Relaxed structures from a DFT study of Co substituting for Si at the coincidence interface of B20 CoSi(001) with O-terminated α-quartz SiO2(0001)

They can include metastable forms and reference structures, such as a clean host or a free molecule. Learned potentials proposed many of the starting structures, and made any amorphous part.

A periodic cell (Co82O84Si115, net moment 28.2 μB), relaxed in r2SCAN with the first 53 atoms held:
281
Lattice="8.7644 0 0 -4.3822 17.5288 0 0.4487 0.4788 22.386" pbc="T T T"
Si 4.961 2.106 0.055
Si 5.24 7.024 0.192
Co 1.742 8.999 0.379
Si 0.798 11.449 0.407
Si 0.875 2.585 0.453
Si -3.545 15.672 0.505
Si 0.904 15.664 0.513
Co 1.72 0.313 0.612
Co 6.08 4.742 0.554
Co 1.71 4.808 0.555
Si 0.775 6.864 0.585
Co 6.117 9.206 0.722
Co 1.696 13.531 0.729
Co 6.09 0.322 0.773
Co -2.66 13.545 0.801
Si -0.496 4.602 1.247
Si 8.269 0.207 1.279
Si -0.508 8.976 1.32
Si 3.877 13.313 1.329
Si 3.868 0.141 1.441
Co 3.057 2.437 1.383
Si 3.843 4.599 1.356
Co -1.408 6.84 1.446
Co 3.075 6.915 1.446
Si 3.875 9.056 1.356
Co -1.292 11.284 1.366
Si -0.504 13.457 1.439
Co 7.423 2.461 1.516
Co 2.893 11.208 1.535
Co -1.381 15.606 1.588
Co 3.031 15.618 1.562
Si 5.923 9.866 20.24
Si 1.779 1.91 20.289
Si 1.935 6.838 20.293
Si 1.665 12.05 20.29
Si -2.712 14.77 20.303
Si 1.408 17.558 20.334
Si 5.902 5.007 20.362
O 5.599 11.293 20.96
O 2.257 5.487 21.055
O 2.32 0.68 21.152
O 5.605 1.396 21.216
O 0.958 2.953 21.24
O -2.026 13.551 21.185
O 5.63 6.295 21.336
O 5.339 15.816 21.296
O 1.158 16.252 21.252
O 1.503 8 21.426
O 6.083 8.739 21.401
O 1.635 10.843 21.438
O 1.351 13.187 21.415
O 6.093 3.86 21.544
Si -2.283 12.115 22.076
Co 0.811 1.556 2.699
Si 1.703 3.798 2.688
Si 6.04 3.772 2.686
Co 0.819 5.919 2.736
Co 5.173 5.906 2.718
Si 1.684 8.172 2.716
Co 0.775 10.281 2.659
Co 5.186 1.578 2.752
Si 6.04 8.151 2.752
Co 5.175 10.331 2.792
Si -2.736 12.508 2.774
Si 1.655 12.554 2.794
Co 5.145 14.704 2.802
Si -2.726 16.942 2.784
Si 1.684 16.93 2.804
Co 0.79 14.71 2.852
Si 3.039 1.584 3.549
Si -1.329 5.97 3.538
Si -1.36 10.338 3.535
Si 7.439 1.59 3.571
Co -0.419 3.717 3.635
Co 3.932 3.706 3.639
Si 3.047 5.978 3.554
Co -0.444 8.114 3.635
Co 3.936 8.101 3.645
Si 3.027 10.335 3.585
Si -1.361 14.723 3.639
Si 3.035 14.732 3.625
Co -0.443 12.464 3.677
Co 3.904 12.477 3.708
Co -0.437 16.874 3.705
Co 3.934 16.883 3.729
Co 1.731 0.299 4.936
Co 6.131 0.284 4.935
Co 1.761 4.629 4.875
Co 6.14 4.626 4.855
Si 0.868 6.783 4.948
Co 1.733 9.034 4.911
Co 6.085 9.016 4.909
Co -2.673 13.409 4.941
Si 0.874 2.412 4.958
Si 5.251 2.414 4.958
Si 5.241 6.761 4.955
Si 0.839 11.141 4.979
Si 5.241 11.161 4.99
Co 1.739 13.415 4.969
Si -3.539 15.556 5.025
Si 0.847 15.561 5.056
Si 3.84 0.195 5.838
Co 3.004 2.45 5.835
Co 7.384 2.488 5.815
Si -0.496 4.62 5.751
Si 3.891 4.589 5.77
Co -1.384 6.818 5.785
Co 3.005 6.817 5.816
Si -0.538 8.978 5.759
Si 3.857 8.956 5.785
Co -1.387 11.206 5.838
Si -0.512 13.35 5.811
Si 3.867 13.355 5.837
Co -1.397 15.617 5.843
Si 8.216 0.252 5.895
Co 2.943 11.241 5.867
Co 2.963 15.645 5.907
Co 5.166 1.489 7.06
Co 0.837 1.551 7.099
Si 1.713 3.769 7.146
Co 0.834 5.907 7.095
Co 5.204 5.876 7.091
Si 6.048 8.132 7.118
Co 0.818 10.234 7.094
Co 5.134 10.281 7.11
Si 1.693 8.119 7.164
Si -2.734 12.514 7.187
Co 0.834 14.671 7.184
Co 5.135 14.7 7.166
Si -2.691 16.918 7.234
Si 6.114 3.669 7.283
Si 1.652 12.466 7.413
Si 1.66 16.965 7.391
Si -1.389 14.631 7.822
Si 7.456 6 7.942
Co 7.37 1.464 8.049
Co 3.947 3.719 7.98
Co -0.395 3.783 7.957
Si 3.045 5.951 7.955
Co -0.456 8.107 7.955
Si 2.996 10.289 7.968
Si -1.265 10.395 8.016
Co 3.921 12.453 8.01
Co -0.55 12.558 8.018
Si 2.977 14.655 7.982
Si 3.153 1.585 8.065
Co 3.896 8.073 8.065
Co 3.937 16.86 8.127
Co -0.507 16.785 8.257
Co 6.124 9.059 9.182
Co 1.724 0.407 9.266
Co 1.704 4.649 9.295
Co 6.167 4.745 9.271
Co -2.741 13.393 9.347
Si 5.303 6.828 9.352
Co 1.737 8.944 9.383
Si 0.671 2.389 9.485
Si 0.82 6.825 9.455
Co 0.655 11.146 9.526
Si 5.226 11.117 9.466
Co 1.721 15.972 9.486
Co 5.472 0.875 9.637
Co 1.978 13.382 9.605
Si -2.514 15.723 9.65
Co -0.262 14.476 9.779
Co 7.127 2.721 9.867
Co 4.092 15.136 9.867
Si 4.029 4.731 9.952
Si -0.522 9.114 10.028
Co 2.96 11.084 10.021
Co -1.328 6.998 10.144
Co 3.005 2.503 10.214
Si -0.489 4.77 10.203
Co 2.967 6.704 10.246
Si 4.007 9.047 10.167
Si 3.159 17.615 10.225
Si -1.083 12.329 10.406
Si -0.814 17.637 10.521
Si 4.074 12.937 10.598
Si 1.658 14.749 11.335
Si 5.678 2.156 11.438
Si 1.893 5.133 11.446
Si 1.635 10.046 11.468
O 4.029 8.06 11.585
O 3.795 17.727 11.759
O 0.196 4.959 11.913
O 4.248 2.821 12.005
O 7.11 6.809 12.021
O -1.339 12.059 12.02
O 0.18 14.854 12.095
O -1.118 17.068 12.06
O 4.355 12.848 12.225
O 0.179 9.966 12.28
O 2.628 14.787 12.65
O 6.492 1.894 12.846
O 2.513 4.558 12.839
O 2.522 9.714 12.825
Si -0.699 5.996 12.962
Si 7.853 1.023 13.121
Si 3.636 8.587 13.098
Si -0.57 11.143 13.113
Si -0.459 15.993 13.081
Si 3.631 3.516 13.361
Si 3.678 13.776 13.354
O 0.335 1.951 13.594
O 0.466 6.844 13.691
O 4.901 9.248 13.812
O 0.486 12.071 13.903
O 0.634 16.791 13.946
O 7.347 5.011 14.02
O 3.028 7.394 14.001
O 4.784 14.697 14.038
O 4.777 4.298 14.142
O -1.528 10.387 14.139
O -1.451 15.224 14.08
O 2.902 2.368 14.212
O 3.134 17.542 14.334
O 2.963 12.836 14.444
Si 1.426 2.029 14.803
Si 1.638 7.056 14.777
Si 6.044 9.618 14.878
Si 6.136 4.558 14.981
Si -2.669 14.633 14.953
Si 1.599 12.253 15.063
Si 1.767 17.076 15.058
O 1.492 0.585 15.498
O -2.409 13.117 15.473
O 1.84 5.711 15.631
O 6.566 8.252 15.569
O 6.541 3.19 15.725
O 1.229 8.281 15.742
O 1.943 10.832 15.731
O 2.098 15.71 15.844
O 1.071 3.186 15.873
O 5.828 5.734 16.039
O 5.493 10.638 16.005
O 5.63 0.716 16.053
O 1.043 13.297 16.17
O -2.943 15.55 16.239
Si 1.478 9.592 16.642
Si 5.863 12.085 16.63
Si 1.421 4.548 16.672
Si 6.097 7.183 16.692
Si -3.009 17.081 16.73
Si 5.996 2.108 16.802
Si 1.476 14.673 16.914
O 4.71 7.692 17.34
O 4.507 12.61 17.33
O 0.095 9.991 17.375
O 4.685 2.707 17.518
O 0.08 4.959 17.473
O 4.348 17.264 17.504
O 0.162 15.341 17.556
O 2.68 4.39 17.667
O 2.633 9.306 17.725
O -1.699 11.926 17.71
O -1.709 17.297 17.658
O 7.258 7.056 17.808
O 7.178 1.864 17.868
O 2.611 14.349 18.02
Si 3.812 8.471 18.429
Si -0.634 10.952 18.442
Si 3.778 3.582 18.533
Si -0.675 16.375 18.484
Si 8.161 0.801 18.59
Si -0.536 5.991 18.556
Si 3.778 13.367 18.554
O 0.695 1.555 19.137
O 0.345 17.444 19.132
O 4.737 9.532 19.226
O 0.466 11.85 19.227
O 4.75 4.635 19.317
O 0.665 6.775 19.271
O 4.907 14.187 19.338
O 3.201 7.414 19.463
O -1.424 10.002 19.485
O 3.058 12.267 19.519
O -1.506 15.445 19.498
O 3.049 2.634 19.584
O 7.316 5.174 19.619
O 2.914 17.57 19.726

A periodic cell (Co82O84Si115, net moment 25.3 μB), relaxed in r2SCAN with the first 53 atoms held:
281
Lattice="8.7644 0 0 -4.3822 17.5288 0 0.4487 0.4788 22.386" pbc="T T T"
Si 4.961 2.106 0.055
Si 5.24 7.024 0.192
Co 1.742 8.999 0.379
Si 0.798 11.449 0.407
Si 0.875 2.585 0.453
Si -3.545 15.672 0.505
Si 0.904 15.664 0.513
Co 1.72 0.313 0.612
Co 6.08 4.742 0.554
Co 1.71 4.808 0.555
Si 0.775 6.864 0.585
Co 6.117 9.206 0.722
Co 1.696 13.531 0.729
Co 6.09 0.322 0.773
Co -2.66 13.545 0.801
Si -0.496 4.602 1.247
Si 8.269 0.207 1.279
Si -0.508 8.976 1.32
Si 3.877 13.313 1.329
Si 3.868 0.141 1.441
Co 3.057 2.437 1.383
Si 3.843 4.599 1.356
Co -1.408 6.84 1.446
Co 3.075 6.915 1.446
Si 3.875 9.056 1.356
Co -1.292 11.284 1.366
Si -0.504 13.457 1.439
Co 7.423 2.461 1.516
Co 2.893 11.208 1.535
Co -1.381 15.606 1.588
Co 3.031 15.618 1.562
Si 5.923 9.866 20.24
Si 1.779 1.91 20.289
Si 1.935 6.838 20.293
Si 1.665 12.05 20.29
Si -2.712 14.77 20.303
Si 1.408 17.558 20.334
Si 5.902 5.007 20.362
O 5.599 11.293 20.96
O 2.257 5.487 21.055
O 2.32 0.68 21.152
O 5.605 1.396 21.216
O 0.958 2.953 21.24
O -2.026 13.551 21.185
O 5.63 6.295 21.336
O 5.339 15.816 21.296
O 1.158 16.252 21.252
O 1.503 8 21.426
O 6.083 8.739 21.401
O 1.635 10.843 21.438
O 1.351 13.187 21.415
O 6.093 3.86 21.544
Si -2.283 12.115 22.076
Co 0.815 1.567 2.694
Co 5.185 1.583 2.748
Si 1.7 3.803 2.689
Si 6.041 3.777 2.696
Co 0.809 5.937 2.732
Co 5.169 5.914 2.713
Si 6.028 8.146 2.746
Si 1.683 8.173 2.712
Co 0.768 10.282 2.667
Co 5.167 10.324 2.792
Si -2.745 12.5 2.761
Si 1.658 12.559 2.798
Co 5.148 14.693 2.805
Si 1.691 16.941 2.814
Si -2.719 16.951 2.779
Co 0.788 14.707 2.853
Si -1.343 5.954 3.537
Si -1.371 10.337 3.523
Si 3.038 1.594 3.559
Si 7.436 1.592 3.579
Co -0.416 3.725 3.617
Co 3.929 3.711 3.628
Si 3.043 5.974 3.554
Co -0.448 8.11 3.642
Si 3.028 10.34 3.587
Si -1.358 14.742 3.64
Si 3.036 14.743 3.632
Co 3.937 8.105 3.653
Co -0.461 12.451 3.687
Co 3.908 12.484 3.704
Co -0.437 16.881 3.706
Co 3.947 16.891 3.676
Co 1.723 0.293 4.929
Co 6.111 0.282 4.943
Co 1.735 4.642 4.881
Co 6.11 4.632 4.874
Co 6.097 9.043 4.916
Co 1.706 9.055 4.906
Co -2.654 13.396 4.914
Si 0.862 2.414 4.961
Si 5.237 2.406 4.972
Si 0.852 6.775 4.951
Si 5.229 6.758 4.952
Si 0.84 11.165 4.99
Si 5.227 11.165 4.984
Co 1.728 13.403 4.954
Si -3.541 15.57 5.01
Si 0.854 15.57 5.063
Si -0.515 4.606 5.743
Si 3.842 0.22 5.845
Si 8.234 0.223 5.824
Co 2.999 2.44 5.844
Co 7.383 2.47 5.821
Si 3.861 4.584 5.764
Co -1.39 6.83 5.793
Co 2.973 6.832 5.822
Si -0.54 8.973 5.793
Si 3.834 8.961 5.788
Si -0.495 13.372 5.799
Si 3.857 13.376 5.829
Co -1.398 15.636 5.839
Co -1.411 11.212 5.866
Co 2.94 11.243 5.871
Co 2.982 15.628 5.869
Co 0.768 1.55 7.109
Co 5.169 1.51 7.104
Si 1.682 3.748 7.144
Co 0.804 5.9 7.103
Co 5.162 5.898 7.083
Si 6.05 8.134 7.135
Co 0.794 10.278 7.105
Co 5.14 10.272 7.089
Co 5.157 14.71 7.141
Si 6.058 3.727 7.197
Si 1.663 8.137 7.181
Si -2.747 12.52 7.18
Co 0.835 14.677 7.212
Si -2.727 16.933 7.23
Si 1.64 16.944 7.325
Si 1.668 12.513 7.408
Si -1.378 14.631 7.802
Si 7.438 6.006 7.945
Si 7.366 1.541 7.957
Co 3.913 3.72 7.979
Co -0.433 3.77 7.952
Si 3.008 5.951 7.952
Co -0.462 8.119 8.003
Co 3.876 8.083 8.049
Si 2.998 10.318 7.98
Co -0.582 12.522 7.964
Co 3.937 12.461 8.003
Si 3.024 14.729 7.957
Si 3.129 1.58 8.059
Co 3.882 16.949 8.066
Si -1.191 10.345 8.207
Co -0.533 16.784 8.277
Co 6.148 4.729 9.24
Co 6.052 9.02 9.184
Co 1.68 0.418 9.28
Co 1.673 4.641 9.301
Si 5.238 6.813 9.345
Co -2.727 13.422 9.316
Co 1.759 8.981 9.36
Si 0.672 2.425 9.534
Si 0.771 6.847 9.466
Si 5.24 11.11 9.465
Co 0.741 11.38 9.548
Co 1.756 16.008 9.464
Co 5.487 0.832 9.64
Co 2.088 13.466 9.581
Si -2.426 15.726 9.649
Co -0.214 14.392 9.749
Co 7.152 2.673 9.847
Co 4.167 15.213 9.845
Si 4.001 4.729 9.938
Co 2.998 11.135 10.039
Co 3.013 2.5 10.226
Si -0.517 4.701 10.218
Co 2.929 6.71 10.241
Co -1.435 6.897 10.193
Si 3.977 9.056 10.174
Si 3.299 17.704 10.2
Co -0.564 9.31 10.254
Si -1.207 12.266 10.404
Si -0.818 17.667 10.527
Si 4.133 13.005 10.574
Si 1.672 14.784 11.323
Si 5.709 2.162 11.421
Si 1.859 5.143 11.449
Si 1.603 10.036 11.406
O 3.987 8.073 11.597
O 3.83 17.707 11.783
O 4.27 2.838 11.985
O 0.177 4.981 11.95
O -1.405 12.074 12.04
O 7.167 6.946 12.066
O 0.076 9.962 12.129
O 0.191 14.838 12.082
O -1.116 17.058 12.052
O 4.394 12.905 12.203
O 2.639 14.819 12.639
O 6.479 1.859 12.845
O 2.509 4.554 12.823
O 2.405 9.683 12.813
Si -0.698 6.03 12.987
Si 7.849 1.007 13.13
Si 3.574 8.608 13.099
Si -0.619 11.113 13.075
Si -0.463 15.972 13.066
Si 3.623 3.506 13.341
Si 3.672 13.789 13.339
O 0.313 1.956 13.613
O 0.462 6.848 13.744
O 4.817 9.314 13.815
O 0.474 11.979 13.878
O 7.289 5.043 13.997
O 3.022 7.402 14.02
O -1.475 15.196 14.041
O 0.618 16.763 13.952
O -1.547 10.314 14.093
O 4.749 14.691 14.089
O 2.89 2.348 14.175
O 4.748 4.287 14.152
O 3.126 17.526 14.341
O 2.933 12.806 14.374
Si 1.424 2.022 14.8
Si 1.647 7.054 14.813
Si 6.005 9.602 14.859
Si 6.11 4.552 14.981
Si 1.586 12.225 15.029
Si -2.672 14.622 14.953
Si 1.756 17.064 15.056
O 1.495 0.579 15.498
O 6.503 8.214 15.523
O -2.403 13.105 15.467
O 1.862 5.705 15.65
O 6.54 3.182 15.707
O 1.957 10.828 15.734
O 1.236 8.274 15.78
O 2.093 15.703 15.847
O 1.09 3.181 15.874
O 5.616 0.71 16.044
O 5.521 10.628 16.01
O 5.803 5.707 16.062
O 1.029 13.291 16.117
O -2.907 15.544 16.243
Si 5.871 12.081 16.631
Si 1.43 4.54 16.683
Si 6.077 7.168 16.685
Si 1.482 9.599 16.658
Si -2.995 17.076 16.731
Si 5.998 2.1 16.79
Si 1.465 14.651 16.896
O 4.701 7.69 17.346
O 4.512 12.601 17.328
O 0.093 10.003 17.372
O 4.695 2.705 17.518
O 0.082 4.956 17.471
O 4.364 17.248 17.512
O 0.155 15.317 17.551
O 2.681 4.38 17.682
O 2.631 9.321 17.747
O -1.697 11.936 17.719
O -1.694 17.299 17.656
O 7.188 1.85 17.845
O 7.263 7.059 17.779
O 2.598 14.313 18
Si 3.811 8.474 18.436
Si -0.635 10.957 18.446
Si 3.786 3.572 18.537
Si -0.536 5.997 18.545
Si -0.669 16.364 18.479
Si 8.167 0.794 18.585
Si 3.779 13.357 18.551
O 0.697 1.558 19.133
O 0.355 17.43 19.124
O 4.74 9.534 19.225
O 0.467 11.854 19.227
O 4.751 4.631 19.32
O 0.666 6.779 19.265
O 4.903 14.188 19.336
O 3.203 7.414 19.469
O -1.423 10.002 19.486
O 3.061 12.261 19.523
O -1.507 15.443 19.496
O 3.057 2.623 19.587
O 7.31 5.187 19.61
O 2.915 17.575 19.725

A periodic cell (Co82O84Si115, net moment 28.6 μB), relaxed in r2SCAN with the first 53 atoms held:
281
Lattice="8.7644 0 0 -4.3822 17.5288 0 0.4487 0.4788 22.386" pbc="T T T"
Si 4.961 2.106 0.055
Si 5.24 7.024 0.192
Co 1.742 8.999 0.379
Si 0.798 11.449 0.407
Si 0.875 2.585 0.453
Si -3.545 15.672 0.505
Si 0.904 15.664 0.513
Co 1.72 0.313 0.612
Co 6.08 4.742 0.554
Co 1.71 4.808 0.555
Si 0.775 6.864 0.585
Co 6.117 9.206 0.722
Co 1.696 13.531 0.729
Co 6.09 0.322 0.773
Co -2.66 13.545 0.801
Si -0.496 4.602 1.247
Si 8.269 0.207 1.279
Si -0.508 8.976 1.32
Si 3.877 13.313 1.329
Si 3.868 0.141 1.441
Co 3.057 2.437 1.383
Si 3.843 4.599 1.356
Co -1.408 6.84 1.446
Co 3.075 6.915 1.446
Si 3.875 9.056 1.356
Co -1.292 11.284 1.366
Si -0.504 13.457 1.439
Co 7.423 2.461 1.516
Co 2.893 11.208 1.535
Co -1.381 15.606 1.588
Co 3.031 15.618 1.562
Si 5.923 9.866 20.24
Si 1.779 1.91 20.289
Si 1.935 6.838 20.293
Si 1.665 12.05 20.29
Si -2.712 14.77 20.303
Si 1.408 17.558 20.334
Si 5.902 5.007 20.362
O 5.599 11.293 20.96
O 2.257 5.487 21.055
O 2.32 0.68 21.152
O 5.605 1.396 21.216
O 0.958 2.953 21.24
O -2.026 13.551 21.185
O 5.63 6.295 21.336
O 5.339 15.816 21.296
O 1.158 16.252 21.252
O 1.503 8 21.426
O 6.083 8.739 21.401
O 1.635 10.843 21.438
O 1.351 13.187 21.415
O 6.093 3.86 21.544
Si -2.283 12.115 22.076
Co 0.81 1.557 2.703
Si 1.7 3.8 2.692
Si 6.031 3.771 2.682
Co 0.807 5.928 2.728
Co 5.17 5.914 2.716
Si 6.026 8.147 2.746
Si 1.687 8.171 2.708
Co 0.77 10.273 2.669
Co 5.178 1.571 2.756
Co 5.171 10.333 2.797
Si -2.748 12.511 2.778
Si 1.657 12.555 2.795
Co 0.783 14.71 2.844
Co 5.146 14.706 2.796
Si -2.727 16.942 2.777
Si 1.68 16.93 2.8
Si -1.34 5.957 3.534
Si -1.369 10.342 3.536
Si 3.034 1.596 3.56
Si 7.429 1.592 3.57
Co -0.423 3.711 3.638
Co 3.931 3.712 3.62
Si 3.041 5.968 3.552
Co -0.439 8.105 3.635
Co 3.928 8.101 3.648
Si 3.03 10.343 3.589
Si -1.37 14.723 3.64
Si 3.036 14.725 3.617
Co -0.446 12.46 3.671
Co 3.892 12.479 3.726
Co -0.447 16.88 3.705
Co 3.929 16.881 3.702
Co 1.721 0.281 4.922
Co 6.126 0.279 4.928
Co 1.735 4.633 4.885
Co 6.122 4.622 4.856
Si 0.859 6.768 4.948
Si 5.236 6.759 4.947
Co 1.719 9.041 4.895
Co 6.089 9.013 4.904
Si 0.867 2.406 4.974
Si 5.223 2.406 4.966
Si 0.835 11.15 4.99
Si 5.233 11.166 5
Co -2.674 13.405 4.95
Co 1.729 13.42 4.961
Si -3.542 15.548 5.009
Si 0.834 15.567 5.027
Si 3.837 0.212 5.844
Si 8.244 0.23 5.834
Co 3.002 2.424 5.846
Co 7.355 2.464 5.805
Si -0.51 4.606 5.753
Si 3.865 4.577 5.76
Co -1.387 6.815 5.784
Co 2.992 6.819 5.811
Si -0.541 8.974 5.767
Si 3.852 8.953 5.788
Co -1.391 11.196 5.847
Si -0.529 13.334 5.797
Co 2.94 11.236 5.883
Si 3.836 13.379 5.879
Co -1.415 15.651 5.852
Co 2.958 15.656 5.875
Co 0.767 1.535 7.128
Co 5.177 1.489 7.083
Si 1.688 3.746 7.133
Co 0.83 5.9 7.094
Co 5.187 5.881 7.079
Si 6.049 8.124 7.12
Co 0.822 10.229 7.096
Co 5.137 10.271 7.114
Co 0.758 14.677 7.124
Si 6.075 3.723 7.213
Si 1.695 8.114 7.168
Si -2.726 12.506 7.199
Co 5.155 14.717 7.165
Si -2.743 16.927 7.247
Si 1.662 12.498 7.427
Si 1.649 16.908 7.357
Si -1.413 14.619 7.812
Si 7.457 5.981 7.945
Si 7.359 1.573 7.956
Co 3.926 3.713 7.965
Co -0.422 3.78 7.952
Si 3.039 5.94 7.951
Co -0.451 8.087 7.957
Si 2.997 10.281 7.984
Si -1.252 10.389 8.037
Co 3.935 12.438 8.03
Co -0.533 12.557 8.032
Co 2.9 14.605 7.995
Si 3.123 1.593 8.067
Co 3.9 8.059 8.066
Co 3.865 16.905 8.122
Co -0.513 16.782 8.256
Co 6.174 4.703 9.247
Co 6.135 9.041 9.183
Co 1.691 0.377 9.294
Co 1.718 4.623 9.293
Si 5.313 6.803 9.35
Co 1.75 8.917 9.393
Co -2.73 13.384 9.362
Si 0.74 2.443 9.515
Si 0.827 6.797 9.457
Co 0.681 11.105 9.517
Si 5.245 11.101 9.482
Co 1.683 15.89 9.52
Co 5.764 0.657 9.613
Co 1.931 13.309 9.716
Si -2.449 15.704 9.691
Co -0.306 14.538 9.785
Co 4.103 15.141 9.837
Co 7.238 2.667 9.873
Si 4.047 4.709 9.934
Si -0.515 9.083 10.031
Co 2.981 11.058 10.048
Co -1.321 6.97 10.147
Si 8.095 0.437 10.241
Co 3.017 2.493 10.235
Si -0.486 4.726 10.204
Co 2.982 6.683 10.24
Si 4.024 9.025 10.171
Si -1.001 12.364 10.396
Si -0.705 17.663 10.48
Si 4.1 12.918 10.609
Si 5.793 2.097 11.401
Si 1.923 5.108 11.441
Si 1.594 14.698 11.417
Si 1.631 10.019 11.471
O 4.046 8.044 11.591
O 0.24 4.949 11.923
O 3.969 17.695 11.863
O 4.323 2.741 11.955
O 7.127 6.771 12.022
O -1.285 12.079 12.004
O -1.027 17.132 12.04
O 4.386 12.875 12.235
O 0.148 14.852 12.2
O 0.181 9.951 12.289
O 2.621 14.784 12.679
O 6.543 1.827 12.845
O 2.582 4.501 12.802
O 2.526 9.697 12.824
Si -0.657 5.983 12.962
Si 3.654 8.584 13.099
Si -0.547 11.151 13.108
Si -0.45 16.063 13.118
Si 7.923 1.011 13.18
Si 3.707 3.458 13.311
Si 3.694 13.786 13.369
O 0.363 1.994 13.65
O 0.501 6.857 13.672
O 4.914 9.265 13.803
O 0.522 12.064 13.9
O 7.413 5.007 14.044
O 3.058 7.396 14.016
O 4.789 14.723 14.046
O 0.666 16.835 13.975
O 4.854 4.255 14.076
O -1.525 10.419 14.132
O -1.481 15.355 14.126
O 2.964 2.34 14.193
O 3.184 17.546 14.398
O 2.992 12.834 14.457
Si 1.492 2.039 14.82
Si 1.657 7.07 14.777
Si 6.05 9.646 14.873
Si 6.17 4.561 14.967
Si -2.675 14.683 14.976
Si 1.621 12.258 15.069
Si 1.798 17.097 15.094
O 1.544 0.589 15.505
O -2.391 13.164 15.481
O 1.845 5.73 15.637
O 6.568 8.286 15.577
O 1.234 8.3 15.729
O 6.562 3.214 15.753
O 1.964 10.844 15.751
O 1.159 3.189 15.899
O 2.106 15.72 15.867
O 5.814 5.761 15.986
O 5.493 10.677 15.987
O 5.657 0.735 16.087
O 1.049 13.307 16.163
O -2.985 15.566 16.278
Si 1.481 9.599 16.647
Si 5.869 12.118 16.624
Si 1.442 4.57 16.686
Si 6.094 7.192 16.675
Si -3.02 17.105 16.746
Si 5.995 2.138 16.825
Si 1.471 14.679 16.922
O 4.709 7.692 17.336
O 4.51 12.634 17.325
O 0.094 9.999 17.37
O 4.66 2.733 17.5
O 0.081 4.956 17.467
O 0.147 15.347 17.547
O 4.321 17.323 17.479
O 2.682 4.446 17.705
O 2.626 9.297 17.735
O -1.698 11.938 17.707
O -1.732 17.303 17.693
O 7.256 7.044 17.789
O 7.149 1.912 17.926
O 2.594 14.349 18.038
Si 3.814 8.467 18.43
Si -0.636 10.959 18.438
Si 3.771 3.597 18.539
Si -0.536 5.989 18.55
Si -0.68 16.376 18.491
Si 8.146 0.83 18.599
Si 3.773 13.372 18.556
O 0.692 1.564 19.141
O 0.347 17.442 19.131
O 4.737 9.53 19.225
O 0.465 11.852 19.227
O 4.752 4.637 19.321
O 0.665 6.776 19.267
O 4.902 14.193 19.342
O 3.205 7.41 19.467
O -1.427 10.006 19.48
O 3.059 12.264 19.518
O -1.497 15.436 19.507
O 3.046 2.635 19.579
O 7.315 5.178 19.617
O 2.915 17.57 19.728
